Relaxed crystal structures

Sr2FeRuO6 (C2/m), relaxed in r2SCAN+U:
{"group": "I2/m", "cell": {"a": 5.581, "b": 5.541, "c": 7.813, "beta": 90}, "sites": [["Sr", "4i", 0.4984, 0, 0.2501], ["Fe", "2a", 0, 0, 0], ["Ru", "2c", 0, 0, 0.5], ["O", "4i", -0.045, 0, 0.2529], ["O", "8j", 0.2535, 0.2533, 0.0229]]}

Sr2FeRhO6 (C2/m), relaxed in r2SCAN+U:
{"group": "I2/m", "cell": {"a": 5.574, "b": 5.534, "c": 7.813, "beta": 89.95}, "sites": [["Sr", "4i", 0.4987, 0, 0.2499], ["Fe", "2a", 0, 0, 0], ["Rh", "2c", 0, 0, 0.5], ["O", "4i", -0.0424, 0, 0.2523], ["O", "8j", 0.2527, 0.2521, 0.0218]]}

Sr2FeCrO6 (C2/m), relaxed in r2SCAN+U:
{"group": "C2/m", "cell": {"a": 9.421, "b": 5.468, "c": 5.457, "beta": 125.19}, "sites": [["Sr", "4i", 0.2496, 0, 0.7501], ["Fe", "2a", 0, 0, 0], ["Cr", "2d", 0, 0.5, 0.5], ["O", "4i", 0.2597, 0, 0.2481], ["O", "8j", 0.0051, 0.2579, 0.2636]]}
